Relaxed structures: Sr3Si on amorphous HfO2

The learned potential PET-MAD made the oxide and the electrode by melting and quenching. DFT then relaxed the atoms toward forces of 0.1 eV/Å.

A periodic stack of oxide and electrode (Hf42O84Si7Sr20), relaxed in r2SCAN:
153
Lattice="10.5 0 0 0 10.5 0 0 0 25.0364" pbc="T T T"
Hf 6.464 0.155 0.018
O 3.037 4.46 0.091
O 4.806 9.33 0.281
O 5.609 3.822 0.369
Hf 0.916 4.143 0.376
O 6.826 6.008 0.39
O 7.401 8.889 0.388
O 9.62 0.144 0.484
Hf 1.276 0.426 0.637
O 9.639 7.664 0.757
Hf 7.854 4.177 0.941
Hf 4.794 5.776 0.93
O 3.243 7.289 1.14
O 5.229 1.275 1.248
Hf 1.093 7.253 1.326
Hf 3.848 2.805 1.358
Hf 7.783 7.375 1.589
O 9.743 3.41 1.788
O 1.891 2.959 2.007
Hf 9.043 1.399 2.131
O 0.905 5.422 2.12
O 2.585 10.164 2.13
Hf 4.153 8.908 2.164
O 4.248 4.659 2.442
O 5.685 7.293 2.4
O 0.409 0.637 2.538
O 7.406 2.829 2.6
O 7.87 5.42 2.643
Hf 6.165 1.205 3.069
O 0.51 8.073 3.246
O 4.33 2.32 3.355
O 5.245 9.925 3.447
O 8.181 7.947 3.529
O 8.108 0.372 3.583
Hf 0.79 3.783 3.574
Hf 1.313 9.898 3.841
O 3.156 8.43 4.005
O 9.644 2.532 4.113
Hf 8.121 3.995 4.303
Hf 4.195 4.107 4.386
Hf 6.485 6.992 4.425
O 2.333 5.009 4.622
O 10.016 5.039 4.593
Hf 9.8 7.061 4.683
O 6.133 3.681 4.888
O 4.753 6.08 4.867
O 10.321 10.355 5.133
O 2.665 0.209 5.168
O 6.319 0.718 5.318
Hf 8.089 9.861 5.337
O 1.284 2.712 5.436
O 7.772 5.836 5.353
Hf 2.938 6.968 5.362
O 6.331 8.604 5.53
Hf 4.573 9.844 5.476
O 0.99 7.187 5.864
Hf 9.864 1.814 6.136
O 9.007 8.191 6.068
O 8.141 2.981 6.151
O 3.934 3.15 6.218
Hf 5.807 2.311 6.455
Hf 2.579 1.627 6.637
O 3.806 8.356 6.599
O 8.565 0.39 6.996
O 4.446 0.739 6.971
Sr 1.292 4.853 7.058
O 0.871 1.026 7.514
Sr 0.147 9.096 7.583
Sr 7.901 4.737 7.784
Sr 4.316 7.684 8.835
Sr 7.403 0.623 9.35
Sr 0.525 2.275 9.667
Sr 5.183 3.662 10.56
Sr 9.124 6.175 11.07
Si 8.356 3.01 11.454
Sr 3.496 0.644 11.943
Sr 9.75 10.075 12.541
Si 6.9 1.335 12.594
Sr 2.684 6.418 12.626
Sr 6.085 8.756 12.968
Sr 0.263 3.464 13.58
Si 3.626 3.485 13.765
Si 8.663 7.297 13.827
Sr 6.92 4.617 14.073
Si 5.317 1.827 14.381
Sr 2.463 0.877 15.62
Si 7.098 7.57 15.657
Sr 7.625 0.377 16.003
Sr 10.212 7.152 16.396
Sr 4.666 3.793 16.973
Sr 4.398 7.772 17.1
Si 7.27 5.896 17.413
O 1.914 7.826 17.753
O 9.681 9.468 17.927
O 1.917 0.498 17.957
Sr 9.592 3.234 17.95
O 3.734 5.567 18.499
O 4.33 2.023 18.635
O 0.159 5.684 18.588
O 7.731 1.312 18.71
Hf 1.054 9.373 18.738
Hf 1.919 6.292 19.236
O 1.182 2.885 19.319
Hf 8.555 9.983 19.541
Hf 2.647 1.479 19.61
Hf 8.94 6.317 19.621
Hf 5.408 5.832 19.705
O 4.702 7.846 19.672
Hf 6 1.738 19.845
O 6.178 3.841 19.771
O 8.438 8.158 20.078
O 1.042 7.806 20.242
O 2.574 9.896 20.203
O 6.379 10.17 20.189
O 10.389 10.188 20.398
O 2.122 5.102 20.9
O 7.168 6.072 20.894
Hf 4.674 9.384 20.93
O 4.328 1.062 21.007
Hf 0.651 3.631 21.147
Hf 7.83 4.014 21.163
O 9.702 5.365 21.445
O 1.907 2.021 21.61
O 4.723 5.724 21.609
O 6.814 2.304 21.681
Hf 1.181 9.174 21.859
O 9.426 2.77 21.996
O 2.503 7.349 22.596
O 5.29 8.43 22.577
Hf 3.034 5.314 22.826
Hf 6.347 6.602 22.795
O 3.014 9.903 22.754
Hf 3.371 1.481 22.924
O 4.129 3.411 22.884
O 10.43 7.991 22.877
O 7.056 4.647 23.016
O 1.111 4.384 23.109
O 0.127 10.469 23.159
Hf 9.99 6.063 23.318
O 8.182 7.224 23.381
O 7.96 0.005 23.472
Hf 6.012 2.974 23.516
O 5.291 1.098 23.609
Hf 9.383 1.542 23.588
O 4.536 6.433 24.026
Hf 3.503 8.337 24.039
Hf 9.169 9.027 24.163
O 7.742 2.334 24.749
O 1.072 6.202 24.674
O 0.371 2.222 24.754
O 9.357 4.788 24.756
O 2.86 1.494 24.901
O 1.645 9.003 25.026

A periodic stack of oxide and electrode (Hf42O84Si7Sr20), relaxed in r2SCAN:
153
Lattice="10.5 0 0 0 10.5 0 0 0 25.8478" pbc="T T T"
Hf 8.529 9.269 0.184
O 2.158 0.122 0.409
Hf 5.675 6.56 0.384
O 10.02 7.902 0.513
O 4.685 0.052 0.928
O 7.372 0.486 1.106
O 6.999 8.3 1.085
O 1.69 5.295 1.201
O 7.205 5.432 1.341
O 1.923 8.037 1.254
O 0.091 1.983 1.609
O 9.602 4.623 1.64
O 4.339 5.229 1.632
O 4.581 7.996 1.591
O 5.569 2.563 1.665
O 2.85 2.774 1.661
O 9.35 9.846 2.106
Hf 2.976 0.677 2.211
Hf 3.107 6.732 2.347
Hf 0.826 3.729 2.429
Hf 6.134 9.623 2.404
Hf 0.175 8.327 2.53
Hf 8.767 1.25 2.565
Hf 4.565 3.628 2.91
O 1.493 9.944 2.902
Hf 8.116 5.149 3.185
O 9.028 7.031 3.17
O 4.358 10.037 3.413
O 6.991 0.724 3.514
O 8.473 3.13 3.549
O 1.458 6.964 3.573
O 2.496 4.313 3.742
O 5.942 4.876 3.719
O 2.447 1.433 4.041
O 10.288 4.752 4.096
O 4.204 7.214 4.097
O 6.846 8.82 4.233
O 9.427 0.909 4.524
O 10.267 8.921 4.556
O 4.582 2.743 4.794
Hf 1.071 10.47 4.807
Hf 8.609 7.724 5.039
Hf 9.937 2.948 5.113
Hf 1.232 5.807 5.237
Hf 4.387 9.023 5.199
O 7.566 5.999 5.259
Hf 7.496 0.229 5.385
Hf 2.509 2.929 5.418
Hf 5.219 5.903 5.396
O 2.521 9.415 5.723
O 3.229 5.427 6.002
O 5.517 0.088 6.148
O 0.893 1.585 6.082
O 10.209 6.758 6.12
O 0.904 4.008 6.205
O 7.371 1.98 6.379
O 5.286 7.619 6.471
O 8.275 9.184 6.51
Hf 5.38 2.354 6.55
O 5.688 4.372 6.8
O 3.442 2.588 7.234
Sr 7.967 4.688 7.551
Sr 0.007 8.439 7.823
Sr 6.433 8.959 8.209
Sr 1.231 2.174 8.492
Sr 3.943 5.061 8.48
Si 10.443 10.425 10.012
Si 6.566 4.425 10.635
Si 8.952 8.629 10.56
Sr 7.895 1.442 10.947
Sr 2.558 9.191 11.131
Sr 9.769 5.428 11.338
Si 0.713 1.322 11.749
Sr 6.396 7.498 11.841
Sr 3.777 2.675 12.137
Sr 9.893 9.055 13.567
Sr 6.765 4.513 14.208
Sr 0.118 2.767 14.386
Si 9.698 5.806 14.572
Sr 2.53 6.124 14.7
Sr 6.259 0.599 14.862
Si 3.741 3.111 15.319
Sr 2.527 0.253 16.131
Si 8.973 4.263 16.549
Sr 9.087 7.256 17.44
Sr 5.89 3.507 17.924
Sr 9.48 1.36 18.198
Sr 1.531 3.836 18.172
O 1.964 0.87 18.478
O 0.377 7.929 18.954
O 5.402 1.385 19.157
O 3.736 9.613 19.416
O 3.539 3.364 19.454
Hf 1.558 9.513 19.477
O 7.904 0.533 19.709
O 7.245 8.193 19.688
Hf 3.533 1.374 19.789
O 8.991 5.898 19.835
O 7.518 3.211 19.945
O 1.992 5.613 19.93
O 0.023 2.703 19.998
O 4.882 6.87 20.222
O 10.366 10.325 20.225
Hf 5.262 8.787 20.352
Hf 3.914 5.091 20.474
Hf 6.974 6.259 20.46
Hf 0.45 6.745 20.6
Hf 9.171 3.999 20.708
Hf 6.562 1.61 20.805
Hf 8.542 9.551 20.878
O 2.227 0.332 21.168
O 1.72 8.215 21.213
O 4.49 1.629 21.627
O 6.524 10.08 21.573
Hf 0.362 1.36 21.794
O 9.504 7.869 21.77
O 10.465 5.287 22.01
O 7.641 5.121 22.057
O 4.379 8.75 22.146
O 4.663 4.582 22.201
O 6.756 7.505 22.194
O 1.807 2.839 22.264
O 9.033 0.373 22.366
O 9.487 2.975 22.417
O 6.916 2.494 22.656
Hf 2.533 9.289 22.719
Hf 8.524 6.728 23.173
Hf 3.312 1.73 23.285
Hf 6.08 9.129 23.447
O 1.534 0.463 23.515
Hf 0.606 3.955 23.535
Hf 6.087 4.185 23.51
Hf 8.55 1.714 23.848
O 3.987 10.339 24.027
O 7.99 8.388 24.233
O 6.836 0.3 24.406
O 1.962 5.285 24.363
O 2.061 8.22 24.378
O 4.691 2.613 24.497
O 7.235 5.706 24.553
O 9.873 5.804 24.606
O 2.077 2.808 24.816
O 5.139 8.049 24.865
O 4.905 5.091 24.998
O 9.878 3.142 25.059
O 9.485 0.387 25.203
O 7.313 3.014 25.217
Hf 0.724 1.354 25.414
Hf 1.158 6.783 25.545
Hf 5.888 1.515 25.829
Hf 3.19 4.393 25.761
Hf 8.56 4.624 25.788
Hf 3.497 8.944 25.789
